Relaxed structures from a DFT study of AlMe3 adsorbed on TiN(111), with a full layer of O in the places of the next N

They can include metastable forms and reference structures, such as a clean host or a free molecule. Learned potentials proposed many of the starting structures, and made any amorphous part.

A slab (AlC3H9N36O24Ti48), relaxed in r2SCAN+rVV10 with the first 48 atoms held:
121
Lattice="10.3475 0 0 -5.1737 8.9612 0 0 0 30" pbc="T T F"
O 1.725 0 5
O 6.898 0 5
O -0.862 1.494 5
O 4.311 1.494 5
O 1.725 2.987 5
O 6.898 2.987 5
O -0.862 4.481 5
O 4.311 4.481 5
O -3.449 5.974 5
O 1.725 5.974 5
O -0.862 7.468 5
O 4.311 7.468 5
Ti 3.449 0 5.95
Ti 8.623 0 5.95
Ti 0.862 1.494 5.95
Ti 6.036 1.494 5.95
Ti -1.725 2.987 5.95
Ti 3.449 2.987 5.95
Ti 0.862 4.481 5.95
Ti 6.036 4.481 5.95
Ti -1.725 5.974 5.95
Ti 3.449 5.974 5.95
Ti -4.311 7.468 5.95
Ti 0.862 7.468 5.95
N 0 0 7.17
N 5.174 0 7.17
N 2.587 1.494 7.17
N 7.761 1.494 7.17
N 0 2.987 7.17
N 5.174 2.987 7.17
N -2.587 4.481 7.17
N 2.587 4.481 7.17
N 0 5.974 7.17
N 5.174 5.974 7.17
N -2.587 7.468 7.17
N 2.587 7.468 7.17
Ti 1.725 0 8.389
Ti 6.898 0 8.389
Ti -0.862 1.494 8.389
Ti 4.311 1.494 8.389
Ti 1.725 2.987 8.389
Ti 6.898 2.987 8.389
Ti -0.862 4.481 8.389
Ti 4.311 4.481 8.389
Ti -3.449 5.974 8.389
Ti 1.725 5.974 8.389
Ti -0.862 7.468 8.389
Ti 4.311 7.468 8.389
N 8.629 0.011 9.591
N 0.862 1.502 9.615
N 6.037 1.496 9.617
N -1.718 2.992 9.616
N 3.449 2.993 9.616
N 0.862 4.481 9.607
N 6.025 4.482 9.595
N -1.719 5.976 9.616
N 3.445 5.968 9.615
N -4.311 7.469 9.616
N 0.86 7.461 9.615
N -1.718 8.952 9.595
Ti -0.015 0.025 10.819
Ti 2.604 1.462 10.789
Ti 7.789 1.493 10.821
Ti 5.17 3.009 10.835
Ti 7.724 4.481 10.792
Ti 5.164 5.956 10.823
Ti -2.568 7.476 10.835
Ti 2.608 7.503 10.778
Ti -0.011 8.945 10.82
Ti 0.028 3.037 10.886
Ti 2.537 4.48 10.877
Ti 0.023 5.931 10.876
N 6.909 0.007 12.047
N 1.738 2.962 12.042
N -0.889 4.478 12.046
N 1.749 6.017 12.021
N 4.31 7.48 12.048
N 4.309 1.484 12.059
N 9.484 1.491 12.052
N 6.889 2.993 12.056
N 4.319 4.481 12.058
N 6.889 5.966 12.06
N -0.867 7.476 12.056
N -3.44 8.955 12.052
Ti 0.902 1.487 13.181
Ti 3.414 2.991 13.21
Ti 8.599 3.017 13.188
Ti -1.707 5.945 13.209
Ti 3.417 5.984 13.203
Ti 0.888 7.448 13.198
Ti 6.036 1.51 13.328
Ti -4.299 7.474 13.321
Ti 3.466 0.011 13.379
Ti 6.038 4.502 13.379
Ti 3.444 8.951 13.357
O 5.175 0.01 14.224
O 2.59 1.485 14.23
O 7.759 1.473 14.223
O 5.185 2.987 14.225
O 7.753 4.478 14.24
O 5.179 5.98 14.227
O -2.594 7.48 14.225
O 2.587 7.472 14.235
O 5.155 8.953 14.226
O 2.624 4.494 14.378
O -0.012 6.026 14.365
O -0.053 2.864 14.539
Ti 0.865 4.508 14.757
Al -0.208 2.438 16.371
H 7.765 3.408 16.584
H 0.953 0.173 16.676
H 2.147 1.457 16.755
H 1.506 5.198 16.809
C 0.66 4.489 16.887
C 1.126 1.19 17.035
H 7.789 1.701 17.003
C 8.348 2.636 17.089
H -0.219 5.071 17.174
H 0.971 3.86 17.728
H 1.077 1.16 18.129
H 8.393 2.891 18.153

A slab (AlC3H9N36O24Ti48), relaxed in r2SCAN+rVV10 with the first 48 atoms held:
121
Lattice="10.3475 0 0 -5.1737 8.9612 0 0 0 30" pbc="T T F"
O 1.725 0 5
O 6.898 0 5
O -0.862 1.494 5
O 4.311 1.494 5
O 1.725 2.987 5
O 6.898 2.987 5
O -0.862 4.481 5
O 4.311 4.481 5
O -3.449 5.974 5
O 1.725 5.974 5
O -0.862 7.468 5
O 4.311 7.468 5
Ti 3.449 0 5.95
Ti 8.623 0 5.95
Ti 0.862 1.494 5.95
Ti 6.036 1.494 5.95
Ti -1.725 2.987 5.95
Ti 3.449 2.987 5.95
Ti 0.862 4.481 5.95
Ti 6.036 4.481 5.95
Ti -1.725 5.974 5.95
Ti 3.449 5.974 5.95
Ti -4.311 7.468 5.95
Ti 0.862 7.468 5.95
N 0 0 7.17
N 5.174 0 7.17
N 2.587 1.494 7.17
N 7.761 1.494 7.17
N 0 2.987 7.17
N 5.174 2.987 7.17
N -2.587 4.481 7.17
N 2.587 4.481 7.17
N 0 5.974 7.17
N 5.174 5.974 7.17
N -2.587 7.468 7.17
N 2.587 7.468 7.17
Ti 1.725 0 8.389
Ti 6.898 0 8.389
Ti -0.862 1.494 8.389
Ti 4.311 1.494 8.389
Ti 1.725 2.987 8.389
Ti 6.898 2.987 8.389
Ti -0.862 4.481 8.389
Ti 4.311 4.481 8.389
Ti -3.449 5.974 8.389
Ti 1.725 5.974 8.389
Ti -0.862 7.468 8.389
Ti 4.311 7.468 8.389
N 3.45 0.001 9.609
N 8.624 0.002 9.609
N 0.863 1.495 9.609
N 6.037 1.495 9.609
N -1.724 2.99 9.609
N 3.45 2.989 9.61
N 0.863 4.482 9.609
N 6.036 4.481 9.61
N -1.724 5.976 9.609
N 3.45 5.975 9.61
N -4.311 7.468 9.609
N 0.864 7.469 9.609
Ti 0.001 0.002 10.818
Ti 5.174 0.003 10.819
Ti 2.588 1.496 10.819
Ti 7.763 1.496 10.818
Ti 0.002 2.989 10.818
Ti 5.174 2.988 10.821
Ti -2.587 4.485 10.819
Ti 2.588 4.481 10.821
Ti 0.001 5.978 10.818
Ti 5.175 5.977 10.821
Ti -2.586 7.47 10.818
Ti 2.591 7.47 10.82
N 1.725 0.002 12.055
N 6.901 0.003 12.058
N -0.863 1.496 12.057
N 4.313 1.497 12.059
N 1.727 2.99 12.059
N 6.899 2.99 12.059
N -0.861 4.484 12.058
N 4.312 4.482 12.06
N -3.447 5.976 12.06
N 1.726 5.976 12.059
N -0.86 7.468 12.057
N 4.312 7.47 12.06
Ti 3.46 0.012 13.291
Ti 8.635 0.011 13.303
Ti 0.867 1.509 13.292
Ti 6.044 1.506 13.306
Ti -1.719 2.999 13.303
Ti 3.453 2.994 13.305
Ti 0.868 4.493 13.306
Ti 6.043 4.493 13.306
Ti -1.721 5.99 13.304
Ti 3.456 5.986 13.307
Ti -4.306 7.477 13.296
Ti 0.87 7.48 13.303
O 0.006 0.006 14.229
O 5.18 0 14.218
O 2.579 1.481 14.24
O 7.762 1.496 14.227
O -0.003 2.993 14.218
O 5.175 2.986 14.229
O -2.587 4.482 14.227
O 2.585 4.481 14.229
O 0.001 5.977 14.227
O 5.173 5.972 14.226
O -2.585 7.476 14.228
O 2.588 7.468 14.228
H 4.354 1.188 16.728
H 1.503 2.893 16.731
H -3.755 6.792 16.699
H 5.082 7.711 16.736
H -0.04 2.027 16.785
H -0.846 8.381 16.778
Al 1.923 0.354 17.066
C 3.874 0.323 17.193
C 0.972 2.059 17.198
C -4.263 7.641 17.165
H 5.948 7.372 18.221
H 4.155 0.351 18.254
H 0.864 2.316 18.26

A slab (AlC3H9N36O24Ti48), relaxed in r2SCAN+rVV10 with the first 48 atoms held:
121
Lattice="10.3475 0 0 -5.1737 8.9612 0 0 0 30" pbc="T T F"
O 1.725 0 5
O 6.898 0 5
O -0.862 1.494 5
O 4.311 1.494 5
O 1.725 2.987 5
O 6.898 2.987 5
O -0.862 4.481 5
O 4.311 4.481 5
O -3.449 5.974 5
O 1.725 5.974 5
O -0.862 7.468 5
O 4.311 7.468 5
Ti 3.449 0 5.95
Ti 8.623 0 5.95
Ti 0.862 1.494 5.95
Ti 6.036 1.494 5.95
Ti -1.725 2.987 5.95
Ti 3.449 2.987 5.95
Ti 0.862 4.481 5.95
Ti 6.036 4.481 5.95
Ti -1.725 5.974 5.95
Ti 3.449 5.974 5.95
Ti -4.311 7.468 5.95
Ti 0.862 7.468 5.95
N 0 0 7.17
N 5.174 0 7.17
N 2.587 1.494 7.17
N 7.761 1.494 7.17
N 0 2.987 7.17
N 5.174 2.987 7.17
N -2.587 4.481 7.17
N 2.587 4.481 7.17
N 0 5.974 7.17
N 5.174 5.974 7.17
N -2.587 7.468 7.17
N 2.587 7.468 7.17
Ti 1.725 0 8.389
Ti 6.898 0 8.389
Ti -0.862 1.494 8.389
Ti 4.311 1.494 8.389
Ti 1.725 2.987 8.389
Ti 6.898 2.987 8.389
Ti -0.862 4.481 8.389
Ti 4.311 4.481 8.389
Ti -3.449 5.974 8.389
Ti 1.725 5.974 8.389
Ti -0.862 7.468 8.389
Ti 4.311 7.468 8.389
N 3.436 0.001 9.595
N 8.629 0.001 9.61
N 0.857 1.49 9.615
N 6.044 1.494 9.615
N 3.449 2.993 9.616
N 8.622 2.977 9.618
N 0.869 4.496 9.6
N 6.042 4.468 9.601
N -1.725 5.972 9.615
N 3.448 5.984 9.616
N -4.314 7.473 9.613
N 0.87 7.471 9.614
Ti 5.134 0.002 10.777
Ti 2.579 1.483 10.824
Ti 0.021 3.022 10.775
Ti 5.192 2.977 10.836
Ti 2.581 4.51 10.828
Ti 7.756 4.458 10.825
Ti 5.195 5.944 10.776
Ti 0.021 5.991 10.836
Ti -2.594 7.481 10.831
Ti 10.311 0.003 10.889
Ti 7.782 1.447 10.881
Ti 2.605 7.518 10.887
N 1.713 0.002 12.048
N 6.842 0.004 12.022
N -0.835 1.544 12.024
N 4.34 7.42 12.022
N 4.309 1.497 12.054
N 1.724 2.997 12.058
N 6.9 2.994 12.055
N -0.852 4.482 12.056
N 4.321 4.481 12.059
N 1.727 5.971 12.058
N 6.899 5.967 12.062
N -0.865 7.469 12.055
Ti 3.396 0.009 13.227
Ti 0.831 1.492 13.233
Ti 6.084 1.49 13.198
Ti 8.645 2.946 13.225
Ti 3.468 6.029 13.224
Ti 0.903 7.482 13.197
Ti 6.003 7.484 13.235
Ti -1.728 5.991 13.344
Ti 3.455 2.991 13.351
Ti 0.858 4.478 13.361
Ti 6.037 4.508 13.358
O 2.612 1.499 14.234
O 0.001 2.99 14.241
O 5.167 2.996 14.214
O -2.588 4.492 14.22
O 2.583 4.465 14.222
O -0.01 5.963 14.22
O 5.171 5.975 14.243
O -2.568 7.466 14.231
O 0.057 0.002 14.386
O 5.167 0.004 14.396
O 7.739 1.52 14.371
O 2.564 7.447 14.371
Ti 8.637 0.003 14.88
Al 4.929 0.022 16.164
H 5.876 2.321 16.729
H -1.293 6.723 16.697
H 4.127 2.363 16.767
H 0.451 6.62 16.795
C 3.403 8.956 16.942
C 4.994 1.75 17.029
C -0.402 7.262 17.029
H 9.072 0.903 17.298
H 3.956 8.076 17.286
H 2.394 8.92 17.365
H 5.011 1.635 18.116
H -0.458 7.377 18.114

A slab (AlC3H9N36O24Ti48), relaxed in r2SCAN+rVV10 with the first 48 atoms held:
121
Lattice="10.3475 0 0 -5.1737 8.9612 0 0 0 30" pbc="T T F"
O 1.725 0 5
O 6.898 0 5
O -0.862 1.494 5
O 4.311 1.494 5
O 1.725 2.987 5
O 6.898 2.987 5
O -0.862 4.481 5
O 4.311 4.481 5
O -3.449 5.974 5
O 1.725 5.974 5
O -0.862 7.468 5
O 4.311 7.468 5
Ti 3.449 0 5.95
Ti 8.623 0 5.95
Ti 0.862 1.494 5.95
Ti 6.036 1.494 5.95
Ti -1.725 2.987 5.95
Ti 3.449 2.987 5.95
Ti 0.862 4.481 5.95
Ti 6.036 4.481 5.95
Ti -1.725 5.974 5.95
Ti 3.449 5.974 5.95
Ti -4.311 7.468 5.95
Ti 0.862 7.468 5.95
N 0 0 7.17
N 5.174 0 7.17
N 2.587 1.494 7.17
N 7.761 1.494 7.17
N 0 2.987 7.17
N 5.174 2.987 7.17
N -2.587 4.481 7.17
N 2.587 4.481 7.17
N 0 5.974 7.17
N 5.174 5.974 7.17
N -2.587 7.468 7.17
N 2.587 7.468 7.17
Ti 1.725 0 8.389
Ti 6.898 0 8.389
Ti -0.862 1.494 8.389
Ti 4.311 1.494 8.389
Ti 1.725 2.987 8.389
Ti 6.898 2.987 8.389
Ti -0.862 4.481 8.389
Ti 4.311 4.481 8.389
Ti -3.449 5.974 8.389
Ti 1.725 5.974 8.389
Ti -0.862 7.468 8.389
Ti 4.311 7.468 8.389
N 8.631 0.002 9.609
N 0.871 1.486 9.617
N 6.038 1.494 9.618
N -1.717 2.978 9.593
N 3.463 2.997 9.602
N 0.864 4.484 9.619
N 6.033 4.487 9.612
N -1.731 5.978 9.615
N 3.454 5.975 9.615
N -4.31 7.469 9.604
N 0.843 7.466 9.596
N -1.726 8.957 9.617
Ti 2.619 1.526 10.792
Ti 7.788 1.497 10.824
Ti -0.006 2.963 10.812
Ti 7.775 4.436 10.793
Ti 2.612 4.48 10.819
Ti -0.018 5.99 10.835
Ti 2.544 7.478 10.777
Ti -0.001 8.949 10.844
Ti 5.183 3.006 10.851
Ti 5.199 6.024 10.88
Ti -2.634 7.477 10.874
Ti -5.139 8.92 10.872
N 1.738 0.042 12.04
N -0.86 1.499 12.042
N -3.421 5.927 12.014
N 1.718 5.98 12.05
N 4.28 7.462 12.015
N 4.306 1.51 12.073
N 1.731 2.992 12.055
N 6.908 2.983 12.069
N -0.857 4.487 12.052
N 4.31 4.48 12.065
N -0.862 7.475 12.066
N 1.713 8.96 12.053
Ti 3.445 8.913 13.127
Ti 3.404 0.007 13.232
Ti 0.882 1.493 13.205
Ti 6.053 4.537 13.235
Ti -1.789 6.012 13.226
Ti 3.477 6.015 13.214
Ti 6.036 1.513 13.303
Ti -1.739 3.061 13.282
Ti 3.464 2.985 13.39
Ti 0.852 4.495 13.359
Ti 0.855 7.491 13.377
O 2.574 1.508 14.246
O 0.007 3 14.186
O 5.176 2.989 14.239
O -2.589 4.494 14.242
O 2.573 4.477 14.217
O 0.006 5.973 14.22
O 2.577 7.463 14.197
O 0.015 8.958 14.234
O 7.86 1.472 14.366
O 5.161 5.982 14.366
O -2.603 7.484 14.356
O 10.171 0.144 14.577
Ti 6.001 7.51 14.917
Al 8.876 0.971 15.875
H -1.048 3.412 16.612
H 3.016 7.508 16.65
H 0.419 2.474 16.777
H 1.698 8.644 16.763
C -0.667 2.426 16.894
C -4.169 7.392 16.947
C 2.78 8.543 16.9
H -3.508 6.547 17.166
H -3.705 8.316 17.307
H 5.208 7.247 17.424
H -0.879 2.283 17.958
H 2.983 8.683 17.966

A slab (AlC3H9N36O24Ti48), relaxed in rev-vdW-DF2 with the first 48 atoms held:
121
Lattice="10.362 0 0 -5.181 8.9737 0 0 0 30.042" pbc="T T F"
O 1.727 0 5.007
O 6.908 0 5.007
O -0.863 1.496 5.007
O 4.317 1.496 5.007
O 1.727 2.991 5.007
O 6.908 2.991 5.007
O -0.863 4.487 5.007
O 4.317 4.487 5.007
O -3.454 5.982 5.007
O 1.727 5.982 5.007
O -0.863 7.479 5.007
O 4.317 7.479 5.007
Ti 3.454 0 5.958
Ti 8.635 0 5.958
Ti 0.863 1.496 5.958
Ti 6.045 1.496 5.958
Ti -1.727 2.991 5.958
Ti 3.454 2.991 5.958
Ti 0.863 4.487 5.958
Ti 6.045 4.487 5.958
Ti -1.727 5.982 5.958
Ti 3.454 5.982 5.958
Ti -4.317 7.479 5.958
Ti 0.863 7.479 5.958
N 0 0 7.18
N 5.181 0 7.18
N 2.591 1.496 7.18
N 7.772 1.496 7.18
N 0 2.991 7.18
N 5.181 2.991 7.18
N -2.591 4.487 7.18
N 2.591 4.487 7.18
N 0 5.982 7.18
N 5.181 5.982 7.18
N -2.591 7.479 7.18
N 2.591 7.479 7.18
Ti 1.727 0 8.401
Ti 6.908 0 8.401
Ti -0.863 1.496 8.401
Ti 4.317 1.496 8.401
Ti 1.727 2.991 8.401
Ti 6.908 2.991 8.401
Ti -0.863 4.487 8.401
Ti 4.317 4.487 8.401
Ti -3.454 5.982 8.401
Ti 1.727 5.982 8.401
Ti -0.863 7.479 8.401
Ti 4.317 7.479 8.401
N 8.641 0.012 9.605
N 0.863 1.504 9.628
N 6.045 1.498 9.629
N -1.72 2.996 9.628
N 3.453 2.997 9.628
N 0.864 4.487 9.621
N 6.034 4.488 9.609
N -1.721 5.985 9.628
N 3.45 5.977 9.628
N -4.317 7.48 9.629
N 0.861 7.471 9.628
N -1.721 8.965 9.609
Ti -0.012 0.022 10.835
Ti 2.608 1.467 10.805
Ti 7.797 1.496 10.837
Ti 5.178 3.01 10.849
Ti 7.738 4.488 10.807
Ti 5.173 5.968 10.838
Ti -2.574 7.485 10.849
Ti 2.61 7.512 10.794
Ti -0.009 8.96 10.837
Ti 0.026 3.037 10.898
Ti 2.545 4.486 10.889
Ti 0.022 5.943 10.888
N 1.749 6.022 12.038
N 6.917 0.007 12.063
N 4.316 1.487 12.074
N 9.497 1.494 12.067
N 1.738 2.969 12.06
N 6.9 2.996 12.07
N -0.887 4.484 12.062
N 4.325 4.487 12.072
N 6.9 5.976 12.074
N -0.867 7.486 12.071
N 4.318 7.489 12.063
N -3.446 8.968 12.068
Ti 0.905 1.489 13.202
Ti 3.419 2.991 13.229
Ti 8.61 3.023 13.206
Ti -1.712 5.952 13.227
Ti 3.422 5.995 13.222
Ti 0.891 7.459 13.218
Ti 6.045 1.51 13.348
Ti -4.307 7.484 13.345
Ti 3.471 0.007 13.388
Ti 6.043 4.506 13.387
Ti 3.45 8.965 13.363
O 5.183 0.008 14.253
O 2.593 1.488 14.258
O 7.772 1.478 14.251
O 5.191 2.991 14.252
O 7.765 4.485 14.263
O 5.186 5.988 14.254
O -2.596 7.488 14.252
O 2.591 7.481 14.26
O 5.165 8.966 14.252
O 2.631 4.498 14.402
O -0.012 6.031 14.393
O -0.061 2.869 14.575
Ti 0.868 4.51 14.799
Al -0.269 2.443 16.423
H 2.02 1.258 16.718
H 7.785 3.592 16.651
H 1.541 5.224 16.833
H 0.684 0.101 16.851
C 0.707 4.491 16.94
H 7.676 1.858 17.009
C 0.999 1.125 17.105
C 8.305 2.754 17.136
H -0.17 5.058 17.283
H 1.076 3.842 17.751
H 1.04 1.191 18.206
H 8.363 2.965 18.217

A slab (AlC3H9N36O24Ti48), relaxed in vdW-DF2 with the first 48 atoms held:
121
Lattice="10.6041 0 0 -5.3021 9.1834 0 0 0 30.744" pbc="T T F"
O 1.768 0 5.124
O 7.069 0 5.124
O -0.883 1.531 5.124
O 4.418 1.531 5.124
O 1.768 3.061 5.124
O 7.069 3.061 5.124
O -0.883 4.592 5.124
O 4.418 4.592 5.124
O -3.535 6.122 5.124
O 1.768 6.122 5.124
O -0.883 7.653 5.124
O 4.418 7.653 5.124
Ti 3.534 0 6.098
Ti 8.837 0 6.098
Ti 0.883 1.531 6.098
Ti 6.186 1.531 6.098
Ti -1.768 3.061 6.098
Ti 3.534 3.061 6.098
Ti 0.883 4.592 6.098
Ti 6.186 4.592 6.098
Ti -1.768 6.122 6.098
Ti 3.534 6.122 6.098
Ti -4.418 7.653 6.098
Ti 0.883 7.653 6.098
N 0 0 7.348
N 5.302 0 7.348
N 2.651 1.531 7.348
N 7.953 1.531 7.348
N 0 3.061 7.348
N 5.302 3.061 7.348
N -2.651 4.592 7.348
N 2.651 4.592 7.348
N 0 6.122 7.348
N 5.302 6.122 7.348
N -2.651 7.653 7.348
N 2.651 7.653 7.348
Ti 1.768 0 8.597
Ti 7.069 0 8.597
Ti -0.883 1.531 8.597
Ti 4.418 1.531 8.597
Ti 1.768 3.061 8.597
Ti 7.069 3.061 8.597
Ti -0.883 4.592 8.597
Ti 4.418 4.592 8.597
Ti -3.535 6.122 8.597
Ti 1.768 6.122 8.597
Ti -0.883 7.653 8.597
Ti 4.418 7.653 8.597
N 8.841 0.013 9.826
N 0.882 1.538 9.846
N 0.883 4.595 9.836
N 6.171 4.601 9.837
N 3.531 6.117 9.849
N -1.753 9.168 9.833
N 6.186 1.532 9.858
N -1.768 3.075 9.853
N 3.536 3.066 9.852
N -1.764 6.128 9.854
N 0.886 7.647 9.853
N -4.418 7.656 9.86
Ti 2.674 1.484 11.037
Ti -0.018 0.037 11.079
Ti 7.99 1.542 11.082
Ti 5.296 3.091 11.091
Ti 2.584 4.593 11.149
Ti 7.901 4.61 11.059
Ti 0.023 6.069 11.148
Ti 5.279 6.122 11.127
Ti -2.633 7.666 11.12
Ti 2.693 7.697 11.059
Ti -0.001 9.162 11.104
Ti 0.029 3.131 11.153
N 7.069 -0.001 12.346
N -0.881 1.536 12.332
N 4.416 1.522 12.339
N 1.798 3.027 12.295
N -0.939 4.583 12.322
N 1.802 6.178 12.3
N -3.528 9.18 12.345
N 7.066 3.067 12.353
N 4.419 4.591 12.357
N 7.058 6.107 12.375
N -0.889 7.649 12.365
N 4.42 7.67 12.367
Ti 0.932 1.561 13.439
Ti -1.758 3.082 13.523
Ti 3.491 3.074 13.524
Ti 0.89 7.564 13.544
Ti -1.726 6.08 13.552
Ti 3.471 6.09 13.561
Ti 6.174 7.642 13.626
Ti 3.482 9.108 13.634
Ti 6.206 1.528 13.69
Ti 6.206 4.614 13.774
Ti -1.762 9.173 13.774
O 2.666 1.517 14.53
O 7.942 1.524 14.517
O 5.297 0.013 14.562
O 5.315 3.054 14.55
O 7.947 4.573 14.593
O 5.297 6.116 14.578
O 2.642 7.642 14.584
O -2.653 7.68 14.574
O -0.041 0.116 14.715
O 2.631 4.569 14.71
O 0.004 6.073 14.701
O -0.009 2.845 14.95
Ti 0.873 4.539 15.321
Al -0.092 1.22 16.279
H 8.168 0.382 17.035
H 2.367 1.811 17.051
H 2.028 0.098 17.185
H 8.241 2.132 17.154
C 1.587 1.094 17.314
C 8.825 1.218 17.297
C 0.928 4.779 17.395
H 1.357 5.766 17.596
H -0.096 4.739 17.779
H 1.54 4.005 17.864
H 9.056 1.134 18.364
H 1.365 1.213 18.379

A slab (AlC3H9N36O24Ti48), relaxed in rev-vdW-DF2 with the first 48 atoms held:
121
Lattice="10.362 0 0 -5.181 8.9737 0 0 0 30.042" pbc="T T F"
O 1.727 0 5.007
O 6.908 0 5.007
O -0.863 1.496 5.007
O 4.317 1.496 5.007
O 1.727 2.991 5.007
O 6.908 2.991 5.007
O -0.863 4.487 5.007
O 4.317 4.487 5.007
O -3.454 5.982 5.007
O 1.727 5.982 5.007
O -0.863 7.479 5.007
O 4.317 7.479 5.007
Ti 3.454 0 5.958
Ti 8.635 0 5.958
Ti 0.863 1.496 5.958
Ti 6.045 1.496 5.958
Ti -1.727 2.991 5.958
Ti 3.454 2.991 5.958
Ti 0.863 4.487 5.958
Ti 6.045 4.487 5.958
Ti -1.727 5.982 5.958
Ti 3.454 5.982 5.958
Ti -4.317 7.479 5.958
Ti 0.863 7.479 5.958
N 0 0 7.18
N 5.181 0 7.18
N 2.591 1.496 7.18
N 7.772 1.496 7.18
N 0 2.991 7.18
N 5.181 2.991 7.18
N -2.591 4.487 7.18
N 2.591 4.487 7.18
N 0 5.982 7.18
N 5.181 5.982 7.18
N -2.591 7.479 7.18
N 2.591 7.479 7.18
Ti 1.727 0 8.401
Ti 6.908 0 8.401
Ti -0.863 1.496 8.401
Ti 4.317 1.496 8.401
Ti 1.727 2.991 8.401
Ti 6.908 2.991 8.401
Ti -0.863 4.487 8.401
Ti 4.317 4.487 8.401
Ti -3.454 5.982 8.401
Ti 1.727 5.982 8.401
Ti -0.863 7.479 8.401
Ti 4.317 7.479 8.401
N 8.644 0.002 9.622
N 0.871 1.489 9.63
N 6.047 1.497 9.63
N -1.72 2.982 9.607
N 3.467 3.002 9.615
N 0.865 4.49 9.631
N 6.041 4.494 9.625
N -1.733 5.987 9.628
N 3.46 5.984 9.627
N -4.316 7.48 9.618
N 0.845 7.477 9.609
N -1.728 8.97 9.63
Ti 2.62 1.527 10.809
Ti 7.796 1.499 10.84
Ti -0.006 2.97 10.83
Ti 7.785 4.446 10.807
Ti 2.613 4.487 10.835
Ti -0.015 5.997 10.848
Ti 2.551 7.487 10.793
Ti 5.19 3.009 10.863
Ti 5.205 6.028 10.891
Ti -2.634 7.488 10.885
Ti -5.148 8.937 10.884
Ti -0.001 8.964 10.857
N -3.428 5.94 12.032
N 4.291 7.473 12.033
N 1.738 0.038 12.057
N -0.861 1.501 12.058
N 4.313 1.511 12.088
N 1.733 2.996 12.072
N 6.915 2.988 12.082
N -0.858 4.494 12.066
N 4.316 4.486 12.079
N 1.722 5.988 12.065
N -0.863 7.485 12.079
N 1.717 8.973 12.067
Ti 3.451 8.925 13.149
Ti 3.41 0.008 13.25
Ti 0.884 1.494 13.226
Ti -1.789 6.014 13.243
Ti 3.48 6.024 13.232
Ti 6.043 1.514 13.322
Ti -1.739 3.059 13.291
Ti 6.064 4.54 13.252
Ti 3.47 2.991 13.401
Ti 0.854 4.5 13.376
Ti 0.855 7.5 13.385
O 0.005 3.003 14.215
O 2.578 4.484 14.246
O 0.006 5.982 14.248
O 2.583 7.475 14.224
O 2.578 1.508 14.273
O 5.184 2.993 14.266
O -2.592 4.5 14.266
O 0.014 8.972 14.26
O 7.861 1.476 14.388
O 5.169 5.988 14.39
O -2.603 7.494 14.38
O 10.184 0.143 14.611
Ti 6.011 7.519 14.946
Al 8.863 0.982 15.927
H -1.089 3.439 16.654
H 2.954 7.526 16.689
H 0.399 2.505 16.826
H 1.649 8.7 16.823
C -0.695 2.452 16.942
C -4.166 7.379 16.987
C 2.738 8.57 16.953
H -3.511 6.517 17.195
H -3.685 8.3 17.36
H 5.219 7.235 17.471
H -0.912 2.304 18.012
H 2.954 8.704 18.026

A slab (AlC3H9N36O24Ti48), relaxed in vdW-DF2 with the first 48 atoms held:
121
Lattice="10.6041 0 0 -5.3021 9.1834 0 0 0 30.744" pbc="T T F"
O 1.768 0 5.124
O 7.069 0 5.124
O -0.883 1.531 5.124
O 4.418 1.531 5.124
O 1.768 3.061 5.124
O 7.069 3.061 5.124
O -0.883 4.592 5.124
O 4.418 4.592 5.124
O -3.535 6.122 5.124
O 1.768 6.122 5.124
O -0.883 7.653 5.124
O 4.418 7.653 5.124
Ti 3.534 0 6.098
Ti 8.837 0 6.098
Ti 0.883 1.531 6.098
Ti 6.186 1.531 6.098
Ti -1.768 3.061 6.098
Ti 3.534 3.061 6.098
Ti 0.883 4.592 6.098
Ti 6.186 4.592 6.098
Ti -1.768 6.122 6.098
Ti 3.534 6.122 6.098
Ti -4.418 7.653 6.098
Ti 0.883 7.653 6.098
N 0 0 7.348
N 5.302 0 7.348
N 2.651 1.531 7.348
N 7.953 1.531 7.348
N 0 3.061 7.348
N 5.302 3.061 7.348
N -2.651 4.592 7.348
N 2.651 4.592 7.348
N 0 6.122 7.348
N 5.302 6.122 7.348
N -2.651 7.653 7.348
N 2.651 7.653 7.348
Ti 1.768 0 8.597
Ti 7.069 0 8.597
Ti -0.883 1.531 8.597
Ti 4.418 1.531 8.597
Ti 1.768 3.061 8.597
Ti 7.069 3.061 8.597
Ti -0.883 4.592 8.597
Ti 4.418 4.592 8.597
Ti -3.535 6.122 8.597
Ti 1.768 6.122 8.597
Ti -0.883 7.653 8.597
Ti 4.418 7.653 8.597
N 8.844 0.001 9.845
N -1.759 3.053 9.827
N 3.551 3.072 9.838
N 6.184 4.597 9.849
N 0.863 7.65 9.831
N -4.415 7.654 9.837
N 0.894 1.524 9.854
N 6.189 1.531 9.859
N 0.885 4.593 9.858
N -1.772 6.124 9.852
N 3.538 6.122 9.852
N -1.766 9.18 9.855
Ti 2.598 7.66 11.038
Ti 7.991 1.534 11.085
Ti 2.694 1.571 11.058
Ti -0.008 3.026 11.079
Ti 5.31 3.084 11.127
Ti 7.971 4.537 11.061
Ti 2.681 4.585 11.087
Ti -0.016 6.141 11.109
Ti -2.708 7.664 11.149
Ti -5.256 9.129 11.148
Ti 0.002 9.163 11.115
Ti 5.336 6.185 11.153
N 1.786 0.055 12.322
N -0.881 1.53 12.333
N 1.774 3.062 12.348
N -0.883 4.596 12.348
N -3.502 6.068 12.3
N 1.761 6.128 12.337
N 4.375 7.648 12.296
N 1.759 9.181 12.349
N 4.411 1.551 12.371
N 7.084 3.055 12.369
N 4.417 4.594 12.359
N -0.884 7.662 12.365
Ti 3.538 9.132 13.439
Ti 0.897 1.523 13.521
Ti -1.85 6.178 13.547
Ti 3.564 6.165 13.523
Ti -1.825 9.182 13.548
Ti 6.19 1.56 13.626
Ti -1.8 3.158 13.639
Ti 6.191 4.67 13.56
Ti 0.859 4.599 13.689
Ti 3.541 3.052 13.783
Ti 0.87 7.679 13.768
O 0.005 3.076 14.515
O 2.631 7.646 14.53
O 2.639 1.551 14.589
O 5.295 3.067 14.58
O -2.656 4.609 14.585
O 2.635 4.582 14.553
O 0.013 6.126 14.561
O 0.021 9.178 14.576
O 8.071 1.512 14.714
O 5.293 6.154 14.708
O -2.698 7.678 14.702
O 10.418 0.119 14.952
Ti 6.143 7.694 15.321
Al 9.054 1.002 16.278
H -1.098 3.453 17.031
H 3.03 7.761 17.048
H 0.376 2.508 17.159
H 1.721 8.914 17.198
C -0.709 2.465 17.297
C 2.805 8.795 17.316
C -4.291 7.529 17.395
H -3.632 6.681 17.606
H -3.839 8.449 17.782
H 5.335 7.365 17.853
H -0.903 2.309 18.363
H 3.029 8.924 18.38
